Relaxed structures: Fm-3m NiO(100) on R-3m CuFeO2(01-12)

2 cells of NiO(100) on 1 of CuFeO2(01-12), with [011] along [2-1-10]; the film is strained by +2.3% and +2.2% in the plane and −0.9% along its normal. The learned potential PET-MAD placed the film on the substrate, for up to three pairs of terminations. DFT then relaxed up to 6 Å on each side of the interface, with the rest of the substrate held and the rest of the film rigid, and the same atoms of each slab alone.

The interface (18 Cu, 18 Fe, 36 Ni and 72 O atoms), relaxed in r2SCAN+rVV10:
144
Lattice="3.0016 0 0 0 11.9999 0 0 0 53.76" pbc="T T F"
O 1.499 4.728 7.41
O 1.498 10.728 7.409
Cu 1.502 2.951 7.97
Fe 3 5.736 7.978
Cu 1.501 8.951 7.97
Fe 3 11.736 7.978
O 1.503 1.114 8.34
O 1.502 7.114 8.34
O 0 5.502 9.888
O 0 11.503 9.889
Fe 1.5 0.735 10.312
Fe 1.5 6.735 10.312
Cu 0.003 3.718 10.382
Cu 0.003 9.719 10.381
O 0.001 1.932 10.846
O 0.001 7.932 10.846
O 1.501 0.239 12.237
O 1.501 6.239 12.237
Fe 0 1.495 12.763
Cu 1.501 4.495 12.763
Fe 0 7.495 12.763
Cu 1.501 10.495 12.763
O 1.501 2.751 13.289
O 1.501 8.751 13.289
O 0 0.99 14.725
O 0 6.99 14.725
Fe 1.501 2.246 15.252
Cu 0 5.246 15.252
Fe 1.501 8.246 15.252
Cu 0 11.246 15.252
O 0 3.502 15.778
O 0 9.502 15.778
O 1.501 1.741 17.214
O 1.501 7.741 17.214
Fe 0 2.997 17.74
Cu 1.501 5.997 17.74
Fe 0 8.997 17.74
Cu 1.501 11.996 17.74
O 1.501 4.252 18.267
O 1.501 10.252 18.267
O 0 2.492 19.703
O 0 8.492 19.703
Cu 0 0.748 20.229
Fe 1.501 3.748 20.229
Cu 0 6.747 20.229
Fe 1.501 9.747 20.229
O 0 5.003 20.755
O 0 11.003 20.755
O 1.501 3.243 22.191
O 1.501 9.243 22.191
Cu 1.501 1.498 22.718
Fe 0 4.498 22.718
Cu 1.501 7.498 22.718
Fe 0 10.498 22.718
O 1.501 5.756 23.223
O 1.501 11.756 23.221
O 3.001 4.011 24.674
O 3.001 10.007 24.67
Cu 0 2.256 25.131
Cu 0 8.252 25.131
Fe 1.5 5.274 25.192
Fe 1.5 11.269 25.181
O 3.001 0.509 25.629
O 3.001 6.507 25.64
O 1.5 4.863 27.235
O 1.5 10.866 27.225
Cu 1.5 3.066 27.296
Cu 1.5 9.072 27.291
Fe 3.001 0.158 27.646
Fe 3.001 6.156 27.672
O 1.5 1.379 27.902
O 1.5 7.387 27.894
O 3.001 5.872 29.713
O 3.001 11.885 29.729
Ni 1.5 1.538 29.835
Ni 1.5 4.406 29.785
Ni 1.5 7.547 29.83
Ni 1.5 10.419 29.787
O 3.001 2.995 29.898
O 3.001 9.002 29.899
O 1.5 4.51 31.842
Ni 3.001 5.976 31.819
O 1.5 7.459 31.847
O 1.5 10.506 31.847
Ni 3.001 11.979 31.829
O 1.5 1.467 31.857
Ni 3.001 2.994 31.874
Ni 3.001 8.996 31.872
Ni 1.501 1.49 33.896
O 0 2.998 33.903
Ni 1.501 4.5 33.893
O 0 5.993 33.888
Ni 1.501 7.487 33.892
O 0 8.994 33.902
Ni 1.501 10.498 33.895
O 0 11.992 33.889
Ni 0 0.001 35.942
O 1.501 1.501 35.942
Ni 0 3.001 35.942
O 1.501 4.501 35.942
Ni 0 6.001 35.942
O 1.501 7.501 35.942
Ni 0 9.001 35.942
O 1.501 10.501 35.942
O 0 0.006 37.997
Ni 1.501 1.506 37.997
O 0 3.006 37.997
Ni 1.501 4.506 37.997
O 0 6.006 37.997
Ni 1.501 7.506 37.997
O 0 9.006 37.997
Ni 1.501 10.506 37.997
Ni 0 0.011 40.052
O 1.501 1.511 40.052
Ni 0 3.011 40.052
O 1.501 4.511 40.052
Ni 0 6.011 40.052
O 1.501 7.511 40.052
Ni 0 9.011 40.052
O 1.501 10.511 40.052
O 0 0.01 42.12
Ni 1.5 1.511 42.136
O 3.001 3.011 42.12
Ni 1.5 4.511 42.135
O 0 6.01 42.12
Ni 1.5 7.511 42.136
O 3.001 9.011 42.12
Ni 1.5 10.511 42.135
Ni 2.999 0.011 44.216
O 1.499 1.511 44.198
Ni 2.999 3.011 44.216
O 1.498 4.511 44.196
Ni 2.999 6.011 44.216
O 1.499 7.511 44.198
Ni 2.999 9.011 44.216
O 1.498 10.511 44.196
O 3 0.009 46.308
Ni 1.498 1.51 46.288
O 3 3.01 46.307
Ni 1.499 4.51 46.287
O 3 6.009 46.308
Ni 1.498 7.51 46.288
O 3 9.01 46.307
Ni 1.499 10.509 46.287

The strained slab of Fm-3m NiO(100) alone (36 Ni and 36 O atoms), relaxed in r2SCAN+rVV10:
72
Lattice="3.0016 0 0 0 11.9999 0 0 0 30.24" pbc="T T F"
Ni 1.501 1.478 6.922
O 0 2.983 6.905
Ni 1.501 4.478 6.922
O 0 5.983 6.904
Ni 1.501 7.478 6.922
O 0 8.983 6.905
Ni 1.501 10.478 6.922
O 0 11.983 6.904
Ni 0 2.989 8.937
Ni 0 5.989 8.936
Ni 0 8.989 8.937
Ni 0 11.989 8.936
O 1.501 1.492 8.951
O 1.501 4.491 8.952
O 1.501 7.492 8.951
O 1.501 10.491 8.952
Ni 1.502 1.491 11.004
O 0.001 2.99 11.007
Ni 1.502 4.491 11.004
O 0.001 5.991 11.006
Ni 1.502 7.491 11.004
O 0.001 8.991 11.007
Ni 1.502 10.491 11.004
O 0.001 11.991 11.006
O 1.503 1.49 13.066
Ni 0.002 2.99 13.066
O 1.503 4.49 13.066
Ni 0.002 5.99 13.066
O 1.503 7.49 13.066
Ni 0.002 8.99 13.066
O 1.503 10.49 13.066
Ni 0.002 11.99 13.066
Ni 1.503 1.496 15.121
O 0.002 2.996 15.121
Ni 1.503 4.496 15.121
O 0.002 5.996 15.121
Ni 1.503 7.496 15.121
O 0.002 8.996 15.121
Ni 1.503 10.496 15.121
O 0.002 11.996 15.121
Ni 0.002 0.001 17.176
O 1.503 1.501 17.176
Ni 0.002 3.001 17.176
O 1.503 4.501 17.176
Ni 0.002 6.001 17.176
O 1.503 7.501 17.176
Ni 0.002 9.001 17.176
O 1.503 10.501 17.176
O 0.001 0 19.244
O 0.001 3.001 19.244
O 0.001 6 19.244
O 0.001 9.001 19.244
Ni 1.502 1.501 19.26
Ni 1.502 4.501 19.259
Ni 1.502 7.5 19.26
Ni 1.502 10.501 19.259
Ni 3 0.001 21.34
O 1.5 1.501 21.322
Ni 3.001 3 21.34
O 1.5 4.5 21.32
Ni 3 6.001 21.34
O 1.5 7.5 21.322
Ni 3.001 9 21.34
O 1.5 10.501 21.32
O 0 -0.001 23.432
Ni 1.5 1.5 23.412
O 3.001 3 23.431
Ni 1.5 4.499 23.411
O 0 5.999 23.432
Ni 1.5 7.5 23.412
O 3.001 9 23.431
Ni 1.5 10.499 23.411
